Relaxed point defects in Ge2CdLi4Se6Te (Cc)

Each is one defect in a periodic cell, named by the atoms that it adds and removes. Nearby atoms may have rearranged, and its site needn't be the most stable one. Unless it was free, the lattice is the bulk crystal's, which may come from another functional.

One interstitial Se atom (Cd4Ge8Li16Se25Te4, charge -1, atomic moments summing to 0.6 μB), loosely relaxed in r2SCAN:
57
Lattice="-9.0246 3.6223 -0.044 0.5911 0 -10.8168 -9.0246 -10.8668 -0.044" pbc="T T T"
Se -5.459 0.944 -10.482
Se -10.982 -8.375 -10.168
Se -4.826 -6.16 -10.237
Ge -4.719 -1.237 -10.194
Ge -13.205 -4.778 -9.991
Se -10.193 -1.116 -9.899
Se -7.568 -8.171 -9.668
Li -9.579 -6.354 -9.281
Se -6.569 -2.476 -9.236
Li -9.889 1.3 -9.19
Se -14.619 -6.224 -8.741
Se -11.411 -4.91 -8.466
Se -3.124 -1.463 -8.444
Li -6.126 2.096 -8.352
Li -6.032 -5.024 -8.325
Cd -2.357 1.029 -7.944
Cd -11.118 -2.423 -7.721
Se -8.195 1.089 -7.355
Se -8.034 -6.089 -7.234
Li -6.959 -8.367 -6.97
Li -7.016 -1.099 -7.037
Se -13.324 -8.494 -6.658
Li -12.707 -5.861 -6.499
Se -4.234 -4.802 -6.549
Te -9.231 -9.739 -6.153
Li -3.621 -2.342 -6.074
Te -9.049 -2.427 -5.827
Ge -8.782 2.315 -5.475
Ge -8.696 -4.929 -5.349
Se -14.428 -4.663 -5.033
Se -5.517 -1.063 -5.033
Ge -4.951 -6.031 -4.65
Se -10.76 -5.859 -4.674
Ge -5.02 1.176 -4.723
Se -10.674 1.296 -4.477
Li -10.532 -8.32 -4.153
Se -6.951 2.42 -3.841
Se -6.901 -5 -3.652
Li -10.204 -1.099 -3.745
Se -12.519 -9.359 -3.002
Li -15.692 -5.696 -3.049
Li -6.453 -2.412 -3.024
Se -12.349 -2.105 -2.991
Cd -11.59 -4.609 -2.492
Se -8.882 -8.24 -2.314
Cd -2.601 -0.924 -2.344
Se -8.397 -1.196 -2.002
Li -7.562 1.092 -1.657
Se -13.685 -5.797 -1.321
Se -4.569 -2.43 -1.269
Li -7.37 -6.688 -0.957
Li -13.484 -8.321 -0.899
Te -9.423 -4.751 -0.681
Li -12.766 -1.172 -0.681
Te -9.529 2.695 -0.511
Ge -9.583 -9.233 -0.321
Ge -9 -2.312 -0.055

One interstitial Te atom (Cd4Ge8Li16Se24Te5, charge -2), loosely relaxed in r2SCAN:
57
Lattice="-9.0246 3.6223 -0.044 0.5911 0 -10.8168 -9.0246 -10.8668 -0.044" pbc="T T T"
Ge -8.428 -9.586 -10.757
Ge -8.596 -2.256 -10.733
Se -5.081 -6.237 -10.473
Ge -3.632 -0.704 -10.488
Se -5.275 1.055 -10.295
Ge -13.689 -4.87 -10.185
Se -10.51 -1.16 -9.869
Se -10.364 -8.568 -9.844
Li -9.93 -6.144 -9.201
Se -15.621 -5.964 -9.166
Se -6.955 -2.445 -9.037
Li -9.91 1.207 -9.013
Li -6.157 -4.883 -8.472
Se -12.081 -5.125 -8.435
Li -5.967 2.41 -8.364
Se -3.025 -1.407 -8.189
Cd -11.348 -2.633 -7.809
Cd -2.196 0.95 -7.583
Se -8.129 -6.056 -7.435
Se -7.981 1.297 -7.422
Li -7.186 -8.283 -6.994
Li -7.201 -0.991 -6.96
Se -13.217 -8.39 -6.605
Se -4.316 -4.836 -6.595
Li -12.64 -5.967 -6.112
Li -3.618 -2.365 -5.855
Te -9.146 -9.696 -5.796
Te -9.314 -2.537 -5.823
Ge -8.746 -5.009 -5.459
Ge -8.662 2.3 -5.453
Se -14.604 -4.737 -5.16
Se -5.592 -0.932 -5.065
Ge -4.984 -6.146 -4.739
Ge -4.953 1.252 -4.693
Se -10.592 -6.238 -4.608
Se -10.521 1.329 -4.454
Se -6.925 -4.952 -3.817
Se -6.858 2.4 -3.756
Li -10.162 -8.524 -3.592
Li -10.408 -1.078 -3.644
Se -12.347 -2.605 -3.119
Se -12.425 -9.348 -2.951
Li -15.483 -5.918 -3.039
Li -6.471 -2.259 -2.97
Cd -11.612 -5.011 -2.483
Se -4.058 -3.025 -2.463
Cd -2.591 -0.908 -2.074
Se -8.614 -1.106 -1.891
Se -8.397 -8.39 -1.841
Li -7.415 -6.104 -1.466
Li -7.246 0.985 -1.524
Se -13.679 -6.195 -1.247
Li -12.784 -1.382 -0.933
Li -13.059 -8.529 -0.578
Te -9.613 -4.741 -0.56
Te -9.332 2.436 -0.47
Te -5.666 -2.891 -0.27

One interstitial Te atom (Cd4Ge8Li16Se24Te5, charge -1, atomic moments summing to 0.6 μB), loosely relaxed in r2SCAN:
57
Lattice="-9.0246 3.6223 -0.044 0.5911 0 -10.8168 -9.0246 -10.8668 -0.044" pbc="T T T"
Ge -8.432 -9.599 -10.763
Ge -8.619 -2.305 -10.696
Ge -3.558 -0.637 -10.505
Se -5.182 -6.226 -10.446
Se -5.235 1.076 -10.317
Ge -13.708 -4.844 -10.161
Se -10.384 -8.61 -9.855
Se -10.521 -1.163 -9.881
Li -9.966 -6.188 -9.189
Se -15.619 -5.976 -9.172
Se -6.927 -2.424 -9.053
Li -9.888 1.189 -8.984
Se -12.093 -5.091 -8.434
Li -6.223 -4.891 -8.417
Li -5.979 2.366 -8.343
Se -3.035 -1.435 -8.226
Cd -11.365 -2.608 -7.797
Cd -2.182 0.918 -7.582
Se -8.17 -6.11 -7.419
Se -7.98 1.228 -7.367
Li -7.127 -8.297 -6.978
Li -7.127 -1.035 -6.935
Se -13.202 -8.418 -6.607
Se -4.332 -4.802 -6.598
Li -12.646 -5.977 -6.122
Te -9.269 -2.546 -5.87
Li -3.553 -2.372 -5.885
Te -9.117 -9.729 -5.817
Ge -8.777 -5.033 -5.463
Ge -8.633 2.282 -5.418
Se -14.558 -4.702 -5.119
Se -5.504 -0.957 -5.034
Ge -4.985 -6.097 -4.733
Ge -4.919 1.256 -4.674
Se -10.638 -6.184 -4.567
Se -10.504 1.306 -4.423
Se -6.965 -4.978 -3.806
Li -10.26 -1.124 -3.702
Se -6.832 2.388 -3.734
Li -10.164 -8.497 -3.645
Li -6.68 -2.354 -3.167
Se -12.329 -2.451 -3.108
Li -15.493 -5.897 -3.037
Se -12.394 -9.34 -2.939
Cd -11.623 -4.887 -2.465
Se -4.194 -2.938 -2.504
Cd -2.512 -0.898 -2.117
Se -8.428 -8.416 -1.858
Se -8.553 -1.152 -1.837
Li -7.458 -6.143 -1.482
Li -7.231 0.983 -1.524
Se -13.685 -6.101 -1.251
Li -12.881 -1.444 -0.869
Li -13.063 -8.449 -0.614
Te -9.625 -4.769 -0.532
Te -9.318 2.403 -0.44
Te -5.666 -2.812 -0.348

One interstitial Li atom (Cd4Ge8Li17Se24Te4, charge +1), relaxed in r2SCAN:
57
Lattice="-9.0246 3.6223 -0.044 0.5911 0 -10.8168 -9.0246 -10.8668 -0.044" pbc="T T T"
Ge -8.408 -9.507 -10.836
Se -5.157 1.085 -10.448
Se -5.18 -6.223 -10.313
Ge -13.66 -4.867 -10.244
Ge -4.64 -1.154 -10.17
Se -10.32 -1.16 -9.959
Se -10.287 -8.449 -9.862
Se -15.576 -6 -9.239
Se -6.606 -2.247 -9.228
Li -9.887 1.228 -9.189
Li -9.836 -6.071 -9.103
Se -12.093 -5.05 -8.436
Li -6.187 -4.64 -8.395
Se -3.079 -1.491 -8.42
Li -6.142 2.24 -8.387
Cd -11.098 -2.6 -7.884
Cd -2.319 0.962 -7.809
Li -14.116 -3.498 -7.639
Se -7.973 -6.103 -7.382
Se -8.161 1.136 -7.367
Li -7.056 -1.039 -6.952
Li -7.409 -8.503 -6.897
Se -13.313 -8.461 -6.688
Se -4.207 -4.883 -6.642
Li -12.555 -6.091 -6.099
Li -3.563 -2.359 -6.075
Te -9.138 -2.551 -5.92
Te -9.385 -9.847 -5.818
Ge -8.657 -5.015 -5.435
Ge -8.764 2.203 -5.407
Se -14.492 -4.654 -5.232
Se -5.454 -1.053 -5.045
Ge -4.931 -6.053 -4.692
Ge -4.948 1.188 -4.728
Se -10.56 -6.079 -4.516
Se -10.642 1.127 -4.458
Se -6.844 -4.9 -3.779
Se -6.888 2.344 -3.821
Li -10.205 -1.244 -3.729
Li -10.194 -8.431 -3.623
Li -15.474 -5.923 -3.125
Se -12.423 -9.396 -2.999
Se -12.404 -2.221 -2.978
Li -6.396 -2.248 -2.992
Cd -11.511 -4.661 -2.432
Cd -2.561 -0.988 -2.395
Se -8.402 -1.121 -1.994
Se -8.359 -8.342 -1.921
Li -7.349 1.102 -1.56
Li -7.354 -6.117 -1.473
Se -13.583 -6.055 -1.33
Se -4.568 -2.409 -1.233
Li -12.875 -8.482 -0.673
Li -12.958 -1.222 -0.675
Te -9.479 2.539 -0.561
Te -9.484 -4.705 -0.503
Ge -9.013 -2.229 -0.064

One interstitial Cd atom (Cd5Ge8Li16Se24Te4, charge +2), loosely relaxed in r2SCAN:
57
Lattice="-9.0246 3.6223 -0.044 0.5911 0 -10.8168 -9.0246 -10.8668 -0.044" pbc="T T T"
Ge -8.491 -2.339 -10.845
Se -5.177 -6.231 -10.438
Se -5.24 0.952 -10.277
Ge -13.723 -4.859 -10.226
Ge -4.644 -1.294 -10.181
Se -10.381 -8.462 -9.967
Se -10.323 -1.259 -9.821
Se -15.695 -5.915 -9.285
Li -9.945 -6.081 -9.194
Se -6.578 -2.512 -9.219
Li -9.893 1.138 -9.167
Se -12.173 -5.221 -8.471
Li -6.194 -5.141 -8.381
Se -3.088 -1.483 -8.375
Li -6.135 2.602 -8.383
Cd -11.506 -2.747 -7.936
Cd -2.067 0.968 -7.846
Li -5.059 0.096 -7.596
Se -8.231 -6.182 -7.357
Se -8.025 1.206 -7.412
Li -7.057 -8.328 -6.961
Cd -7.538 -1.342 -6.895
Se -13.242 -8.566 -6.668
Se -4.351 -4.895 -6.643
Li -12.636 -6.032 -6.102
Li -3.541 -2.556 -6.083
Te -9.158 -9.829 -5.913
Te -9.566 -2.701 -5.789
Ge -8.803 -5.141 -5.383
Ge -8.717 2.212 -5.385
Se -14.521 -4.723 -5.075
Se -5.467 -1.117 -5.145
Ge -4.994 -6.109 -4.718
Ge -4.96 1.161 -4.682
Se -10.604 1.099 -4.521
Se -10.703 -6.16 -4.436
Se -6.935 -4.936 -3.821
Se -6.886 2.268 -3.763
Li -10.267 -8.541 -3.728
Li -10.242 -1.213 -3.559
Li -15.495 -5.904 -3.032
Li -6.509 -2.372 -3.018
Se -12.471 -2.198 -2.99
Se -3.427 1.319 -2.918
Cd -11.668 -4.668 -2.41
Cd -2.531 -1.119 -2.367
Se -8.465 -8.384 -1.997
Se -8.404 -1.144 -1.893
Li -7.368 -6.188 -1.551
Li -7.375 1.068 -1.451
Se -13.665 -6.111 -1.291
Se -4.609 -2.506 -1.257
Li -13.021 -8.533 -0.668
Li -12.905 -1.297 -0.652
Te -9.527 -4.779 -0.565
Te -9.505 2.496 -0.526
Ge -9.071 -9.511 -0.08

One interstitial Cd atom (Cd5Ge8Li16Se24Te4, charge +1, atomic moments summing to 0.6 μB), loosely relaxed in r2SCAN:
57
Lattice="-9.0246 3.6223 -0.044 0.5911 0 -10.8168 -9.0246 -10.8668 -0.044" pbc="T T T"
Ge -8.474 -2.366 -10.758
Se -5.177 -6.208 -10.445
Ge -4.666 -1.322 -10.291
Ge -13.727 -4.836 -10.224
Se -5.207 1.055 -10.228
Se -10.379 -8.473 -9.955
Se -10.348 -1.256 -9.835
Se -15.7 -5.874 -9.265
Li -9.964 -6.09 -9.214
Li -9.911 1.154 -9.151
Se -6.705 -2.573 -9.088
Se -12.166 -5.184 -8.471
Li -6.216 -5.096 -8.387
Se -3.071 -1.498 -8.359
Li -6.106 2.629 -8.406
Cd -11.491 -2.706 -7.912
Cd -2.074 0.897 -7.856
Li -5.061 0.074 -7.671
Se -8.247 -6.148 -7.372
Se -8.003 1.231 -7.435
Li -7.105 -8.303 -6.957
Cd -7.603 -1.325 -6.877
Se -13.238 -8.574 -6.67
Se -4.366 -4.879 -6.637
Li -12.646 -6.049 -6.122
Li -3.515 -2.524 -6.089
Te -9.165 -9.822 -5.897
Te -9.614 -2.691 -5.701
Ge -8.813 -5.127 -5.387
Ge -8.701 2.211 -5.403
Se -5.479 -1.099 -5.174
Se -14.536 -4.727 -5.1
Ge -4.996 -6.114 -4.724
Ge -4.96 1.163 -4.687
Se -10.701 -6.196 -4.463
Se -10.574 1.091 -4.528
Se -6.941 -4.941 -3.825
Se -6.885 2.262 -3.754
Li -10.261 -8.561 -3.71
Li -10.225 -1.171 -3.445
Li -15.5 -5.932 -3.051
Li -6.451 -2.374 -3.036
Se -12.461 -2.264 -3.003
Se -3.43 1.328 -2.914
Cd -11.661 -4.718 -2.431
Cd -2.52 -1.125 -2.395
Se -8.45 -8.387 -1.991
Se -8.345 -1.177 -1.815
Li -7.382 -6.175 -1.545
Se -4.488 -2.608 -1.472
Li -7.339 1.076 -1.379
Se -13.678 -6.103 -1.285
Li -13.036 -8.524 -0.65
Li -12.895 -1.297 -0.7
Te -9.546 -4.79 -0.571
Te -9.502 2.505 -0.532
Ge -9.069 -9.512 -0.071

One interstitial Ge atom (Cd4Ge9Li16Se24Te4, charge +4), loosely relaxed in r2SCAN:
57
Lattice="-9.0246 3.6223 -0.044 0.5911 0 -10.8168 -9.0246 -10.8668 -0.044" pbc="T T T"
Ge -8.418 -9.421 -10.843
Ge -8.33 -2.136 -10.83
Se -5.114 1.01 -10.52
Se -4.943 -6.237 -10.38
Ge -13.684 -4.942 -10.34
Ge -4.524 -1.201 -10.291
Se -10.203 -8.29 -9.775
Se -10.196 -1.084 -9.813
Se -15.495 -6.077 -9.309
Se -6.451 -2.384 -9.327
Li -9.742 1.373 -9.205
Ge -9.71 -4.67 -8.616
Li -6.235 -4.935 -8.504
Se -3.036 -1.612 -8.493
Li -5.971 2.214 -8.446
Se -12.092 -5.074 -8.34
Cd -12.12 -2.288 -8.276
Cd -2.213 0.792 -7.959
Se -8.307 -6.217 -7.359
Se -8.01 1.167 -7.429
Li -6.759 -0.939 -7.16
Li -7.09 -8.584 -7.119
Li -10.635 -7.489 -6.862
Te -9.33 -2.675 -6.889
Se -13.128 -8.399 -6.744
Se -4.573 -4.532 -6.595
Li -3.494 -2.196 -6.061
Te -9.188 -9.827 -5.985
Li -12.866 -5.951 -5.841
Ge -8.603 2.222 -5.47
Ge -8.771 -4.821 -5.403
Se -14.752 -4.49 -5.127
Se -5.413 -0.946 -5.087
Ge -5.085 -5.922 -4.754
Ge -4.84 1.274 -4.761
Se -10.601 -5.985 -4.462
Se -10.545 1.262 -4.55
Se -6.781 2.422 -3.863
Se -6.967 -4.654 -3.797
Li -10.013 -8.465 -3.7
Li -10.282 -0.988 -3.661
Se -12.299 -9.275 -3.068
Li -15.55 -5.906 -3.05
Se -12.433 -2.11 -3.125
Li -6.277 -2.082 -3.024
Cd -11.853 -4.586 -2.502
Cd -2.49 -0.878 -2.483
Se -8.421 -1.186 -2.044
Se -8.322 -8.201 -1.87
Li -7.325 1.109 -1.638
Li -7.266 -6.021 -1.468
Se -4.43 -2.409 -1.361
Se -13.559 -6.196 -1.337
Li -12.716 -1.115 -0.767
Li -12.739 -8.617 -0.639
Te -9.426 2.639 -0.625
Te -9.642 -4.655 -0.302

One interstitial Ge atom (Cd4Ge9Li16Se24Te4, charge +2), loosely relaxed in r2SCAN:
57
Lattice="-9.0246 3.6223 -0.044 0.5911 0 -10.8168 -9.0246 -10.8668 -0.044" pbc="T T T"
Ge -8.385 -2.296 -10.753
Se -5.114 0.961 -10.402
Se -5.101 -6.254 -10.346
Ge -13.691 -4.9 -10.201
Ge -4.631 -1.274 -10.09
Se -10.348 -8.523 -9.907
Se -10.268 -1.231 -9.688
Li -9.92 1.343 -9.515
Se -15.638 -6.031 -9.283
Li -9.857 -6.154 -9.184
Se -6.534 -2.421 -9.139
Se -12.123 -5.344 -8.463
Li -6.091 2.303 -8.499
Li -6.079 -5.003 -8.358
Se -3.006 -1.505 -8.295
Cd -11.391 -2.967 -7.817
Cd -2.253 1.022 -7.745
Se -8.101 -6.108 -7.365
Se -8.22 1.225 -7.399
Li -7.02 -8.333 -6.992
Li -7.141 -1.077 -6.997
Ge -10.465 -0.078 -7.009
Se -13.348 -8.502 -6.705
Se -4.195 -4.873 -6.592
Li -12.636 -6.081 -6.07
Li -3.883 -2.312 -5.998
Te -9.203 -9.67 -5.894
Te -9.254 -2.552 -5.911
Ge -8.712 -5.075 -5.399
Ge -8.71 2.4 -5.383
Se -14.476 -4.669 -5.071
Se -5.692 -1.019 -4.967
Ge -4.932 -6.073 -4.66
Ge -5.008 1.186 -4.748
Se -10.636 1.21 -4.566
Se -10.642 -6.032 -4.464
Se -6.87 -4.881 -3.796
Se -6.88 2.418 -3.801
Li -10.219 -8.405 -3.672
Li -10.176 -1.232 -3.664
Se -12.446 -9.417 -3.057
Li -15.508 -5.781 -3.018
Se -12.395 -2.146 -2.958
Li -6.474 -2.307 -2.873
Cd -11.595 -4.612 -2.376
Cd -2.688 -0.956 -2.299
Se -8.444 -8.224 -1.919
Se -8.449 -1.105 -1.848
Li -7.224 1.032 -1.58
Li -7.273 -6.078 -1.467
Se -13.623 -6.066 -1.315
Se -4.551 -2.513 -1.159
Te -9.394 2.558 -0.775
Li -12.91 -8.484 -0.715
Li -12.837 -1.301 -0.571
Te -9.487 -4.714 -0.504
Ge -9.021 -9.481 -0.068

One interstitial Ge atom (Cd4Ge9Li16Se24Te4, charge +3, atomic moments summing to 0.6 μB), loosely relaxed in r2SCAN:
57
Lattice="-9.0246 3.6223 -0.044 0.5911 0 -10.8168 -9.0246 -10.8668 -0.044" pbc="T T T"
Ge -8.4 -9.437 -10.823
Se -5.12 1.008 -10.511
Se -4.945 -6.221 -10.375
Ge -13.627 -4.914 -10.258
Ge -4.568 -1.217 -10.26
Se -10.24 -1.198 -9.873
Se -10.201 -8.308 -9.777
Se -15.495 -6.042 -9.28
Se -6.526 -2.385 -9.343
Li -9.781 1.248 -9.238
Ge -9.618 -4.364 -8.631
Li -6.201 -4.935 -8.496
Se -3.036 -1.603 -8.495
Li -5.98 2.225 -8.439
Se -12.027 -5.066 -8.348
Cd -12.061 -2.326 -8.189
Cd -2.228 0.806 -7.96
Se -8.277 -6.109 -7.38
Se -8.031 1.179 -7.447
Li -7.114 -8.458 -7.103
Li -6.972 -1.03 -7.085
Li -10.611 -7.359 -6.995
Se -13.126 -8.386 -6.753
Se -4.543 -4.561 -6.574
Te -9.352 -2.576 -6.361
Li -3.489 -2.205 -6.066
Te -9.209 -9.798 -6.002
Li -12.838 -5.908 -5.91
Ge -8.635 2.246 -5.495
Ge -8.744 -4.888 -5.356
Se -14.727 -4.507 -5.112
Se -5.414 -0.939 -5.128
Ge -4.855 1.282 -4.778
Ge -5.065 -5.939 -4.725
Se -10.611 -6.05 -4.493
Se -10.542 1.245 -4.535
Li -10.225 -1.124 -3.877
Se -6.799 2.432 -3.883
Se -6.945 -4.698 -3.75
Li -10.036 -8.48 -3.71
Se -12.317 -9.314 -3.069
Se -12.392 -2.155 -3.128
Li -6.332 -2.062 -3.059
Li -15.496 -5.897 -3.028
Cd -11.761 -4.62 -2.483
Cd -2.518 -0.918 -2.452
Se -8.454 -1.101 -2.08
Se -8.327 -8.244 -1.882
Li -7.322 1.141 -1.629
Li -7.227 -6.084 -1.468
Se -4.504 -2.414 -1.354
Se -13.555 -6.151 -1.3
Li -12.729 -1.136 -0.796
Li -12.752 -8.584 -0.639
Te -9.456 2.62 -0.609
Te -9.541 -4.714 -0.523
Ge -8.949 -2.187 -0.119

One interstitial Ge atom (Cd4Ge9Li16Se24Te4, charge +1, atomic moments summing to 0.6 μB), loosely relaxed in r2SCAN:
57
Lattice="-9.0246 3.6223 -0.044 0.5911 0 -10.8168 -9.0246 -10.8668 -0.044" pbc="T T T"
Ge -8.41 -2.295 -10.742
Se -5.199 1.053 -10.486
Se -5.093 -6.245 -10.335
Ge -13.688 -4.893 -10.192
Ge -4.679 -1.182 -10.132
Se -10.367 -8.533 -9.907
Se -10.287 -1.223 -9.692
Li -9.907 1.33 -9.446
Se -15.646 -6.015 -9.279
Li -9.844 -6.167 -9.156
Se -6.561 -2.38 -9.149
Se -12.124 -5.336 -8.456
Li -6.068 2.333 -8.511
Se -3.055 -1.534 -8.381
Li -6.1 -4.994 -8.332
Cd -11.411 -2.948 -7.806
Cd -2.262 0.938 -7.764
Se -8.097 -6.149 -7.355
Se -8.152 1.26 -7.397
Li -7.014 -8.331 -6.973
Li -7.165 -1.067 -6.99
Ge -10.407 -0.086 -6.958
Se -13.325 -8.513 -6.721
Se -4.188 -4.861 -6.557
Li -12.631 -6.096 -6.051
Li -3.782 -2.296 -6.015
Te -9.215 -9.669 -5.904
Te -9.294 -2.509 -5.938
Ge -8.71 -5.058 -5.383
Ge -8.697 2.402 -5.386
Se -14.462 -4.668 -5.065
Se -5.649 -1.031 -4.998
Ge -4.998 1.183 -4.762
Ge -4.903 -6.071 -4.619
Se -10.654 -6.111 -4.461
Se -10.589 1.213 -4.501
Se -6.86 2.43 -3.808
Li -10.207 -8.434 -3.664
Se -6.81 -4.901 -3.741
Li -10.165 -1.23 -3.673
Se -12.441 -9.419 -3.064
Li -15.493 -5.785 -3.025
Li -6.491 -2.328 -2.92
Se -12.332 -2.194 -2.933
Cd -11.56 -4.677 -2.405
Cd -2.723 -0.97 -2.301
Se -8.431 -8.237 -1.911
Se -8.462 -1.134 -1.859
Li -7.305 1.043 -1.626
Li -7.268 -6.075 -1.455
Se -13.629 -6.061 -1.307
Se -4.616 -2.481 -1.196
Te -9.439 2.553 -0.753
Li -12.929 -8.474 -0.728
Li -12.853 -1.257 -0.599
Te -9.485 -4.732 -0.487
Ge -9.037 -9.49 -0.063

Se in place of one Li atom (Cd4Ge8Li15Se25Te4, charge +1), loosely relaxed in r2SCAN:
56
Lattice="-9.0246 3.6223 -0.044 0.5911 0 -10.8168 -9.0246 -10.8668 -0.044" pbc="T T T"
Ge -8.423 -2.25 -10.816
Se -5.234 -6.131 -10.555
Se -5.176 1.071 -10.369
Ge -13.729 -4.744 -10.293
Ge -4.645 -1.168 -10.1
Se -10.335 -8.421 -9.949
Se -10.336 -1.213 -9.895
Se -15.637 -5.936 -9.357
Se -6.577 -2.364 -9.199
Li -10.071 -6.005 -9.113
Li -9.858 1.156 -9.126
Li -6.184 -4.994 -8.452
Se -12.345 -5.105 -8.447
Se -3.045 -1.488 -8.371
Li -6.097 2.427 -8.398
Cd -11.372 -2.721 -7.933
Cd -2.033 0.885 -7.897
Se -8.199 -6.192 -7.393
Se -8.023 1.168 -7.375
Li -6.938 -8.343 -7.059
Li -7.132 -1.118 -6.965
Se -4.274 -4.787 -6.717
Se -13.134 -8.6 -6.623
Li -3.581 -2.372 -6.057
Te -9.08 -9.758 -5.961
Te -9.308 -2.574 -5.986
Ge -8.689 -4.982 -5.499
Se -12.542 -6.369 -5.351
Ge -8.682 2.249 -5.439
Se -14.491 -4.564 -5.01
Se -5.516 -1.119 -5.035
Ge -4.893 -5.911 -4.765
Ge -4.954 1.087 -4.642
Se -10.592 1.21 -4.519
Se -10.456 -6.096 -4.139
Se -6.887 -4.87 -3.84
Li -10.107 -1.156 -3.763
Se -6.851 2.332 -3.79
Li -10.21 -8.683 -3.742
Se -12.355 -2.022 -3.055
Li -15.485 -5.96 -3.039
Li -6.424 -2.257 -2.935
Se -3.386 1.373 -2.906
Cd -2.539 -1.077 -2.341
Cd -11.703 -4.414 -2.183
Se -8.441 -8.4 -2.016
Se -8.405 -1.116 -1.925
Li -7.454 -6.156 -1.612
Li -7.347 1.1 -1.498
Se -13.625 -6.02 -1.345
Se -4.587 -2.395 -1.191
Li -12.949 -8.455 -0.682
Li -12.924 -1.17 -0.69
Te -9.526 -4.709 -0.481
Te -9.493 2.51 -0.522
Ge -9.051 -9.511 -0.077

Se in place of one Li atom (Cd4Ge8Li15Se25Te4, charge +3), loosely relaxed in r2SCAN:
56
Lattice="-9.0246 3.6223 -0.044 0.5911 0 -10.8168 -9.0246 -10.8668 -0.044" pbc="T T T"
Ge -8.465 -9.518 -10.509
Se -5.184 1.028 -10.428
Se -5.241 -6.28 -10.265
Ge -4.552 -1.18 -10.173
Ge -13.685 -5.003 -10.119
Se -10.301 -1.372 -10.023
Se -10.394 -8.477 -9.796
Li -9.791 1.147 -9.459
Se -6.495 -2.391 -9.248
Se -15.591 -6.037 -9.058
Li -9.936 -6.19 -8.934
Se -2.923 -1.538 -8.502
Se -12.073 -4.975 -8.428
Li -6.143 2.129 -8.352
Li -6.192 -4.801 -8.212
Cd -11.259 -2.503 -7.767
Cd -2.303 0.889 -7.651
Se -8.066 -6.145 -7.364
Se -8.21 1.07 -7.433
Li -7.016 -1.066 -7.001
Li -7.031 -8.326 -6.798
Se -13.279 -8.433 -6.744
Se -4.252 -4.769 -6.623
Li -12.601 -6.034 -6.124
Li -3.462 -2.333 -6.113
Te -9.172 -2.477 -5.963
Te -9.157 -9.805 -5.919
Ge -8.754 -4.935 -5.52
Ge -8.719 2.206 -5.475
Se -5.365 -1.028 -5.118
Se -14.411 -4.649 -4.971
Ge -4.915 1.22 -4.799
Ge -4.928 -6.002 -4.727
Se -10.568 -6.078 -4.519
Se -10.589 1.18 -4.464
Se -6.869 -4.728 -3.963
Se -6.854 2.317 -3.872
Li -10.149 -8.439 -3.777
Li -10.194 -1.2 -3.746
Se -12.392 -9.296 -3.071
Li -6.291 -2.188 -3.069
Li -15.411 -6.033 -3.045
Se -12.413 -2.114 -2.985
Cd -11.865 -4.655 -2.739
Cd -2.645 -0.907 -2.54
Se -8.352 -1.2 -2.023
Se -8.343 -8.35 -1.699
Li -7.186 0.984 -1.646
Se -7.454 -6.052 -1.345
Se -4.497 -2.382 -1.273
Se -13.579 -6.124 -1.227
Te -9.31 2.776 -0.905
Li -12.899 -8.611 -0.701
Li -12.949 -1.159 -0.734
Te -9.638 -4.781 -0.442
Ge -8.863 -2.234 -0.047

Se in place of one Li atom (Cd4Ge8Li15Se25Te4, charge -1), loosely relaxed in r2SCAN:
56
Lattice="-9.0246 3.6223 -0.044 0.5911 0 -10.8168 -9.0246 -10.8668 -0.044" pbc="T T T"
Ge -8.421 -9.525 -10.841
Ge -8.417 -2.327 -10.845
Se -5.19 -6.203 -10.559
Se -5.147 1.058 -10.397
Ge -13.614 -4.806 -10.263
Ge -4.619 -1.187 -10.123
Se -10.307 -8.45 -9.884
Se -10.316 -1.286 -9.888
Se -15.564 -5.985 -9.326
Se -6.545 -2.391 -9.22
Li -9.916 -6.029 -9.089
Li -9.872 1.092 -9.12
Li -6.077 -5.011 -8.457
Se -12.211 -5.159 -8.414
Se -3.018 -1.473 -8.401
Li -6.044 2.347 -8.326
Cd -11.293 -2.777 -7.84
Cd -2.157 0.968 -7.748
Se -8.028 -6.138 -7.38
Se -8.058 1.154 -7.38
Li -7.025 -1.085 -6.989
Li -6.781 -8.45 -6.887
Se -4.215 -4.812 -6.68
Se -13.214 -8.562 -6.624
Te -9.154 -2.5 -6.051
Li -3.537 -2.41 -6.118
Te -9.074 -9.774 -5.914
Ge -8.65 -4.944 -5.473
Ge -8.685 2.233 -5.424
Se -14.05 -5.963 -5.312
Se -5.429 -1.188 -5.047
Se -10.597 -5.947 -4.66
Ge -4.907 1.054 -4.743
Ge -4.904 -5.722 -4.62
Se -6.181 -7.696 -4.481
Se -10.612 1.199 -4.524
Li -10.232 -8.337 -3.807
Se -6.841 -4.55 -3.771
Li -10.059 -1.17 -3.836
Se -6.914 2.039 -3.745
Li -15.388 -6.324 -3.077
Se -12.239 -2.053 -3.014
Se -3.353 1.405 -2.973
Li -6.376 -2.123 -2.923
Cd -11.562 -4.62 -2.572
Cd -2.507 -1.021 -2.377
Se -8.396 -8.53 -2.013
Se -8.419 -1.129 -1.922
Li -7.356 -6.234 -1.727
Se -13.53 -6.036 -1.352
Li -7.408 1.046 -1.407
Se -4.533 -2.409 -1.206
Li -12.881 -8.47 -0.708
Li -12.884 -1.243 -0.703
Te -9.503 -4.775 -0.566
Te -9.506 2.48 -0.464
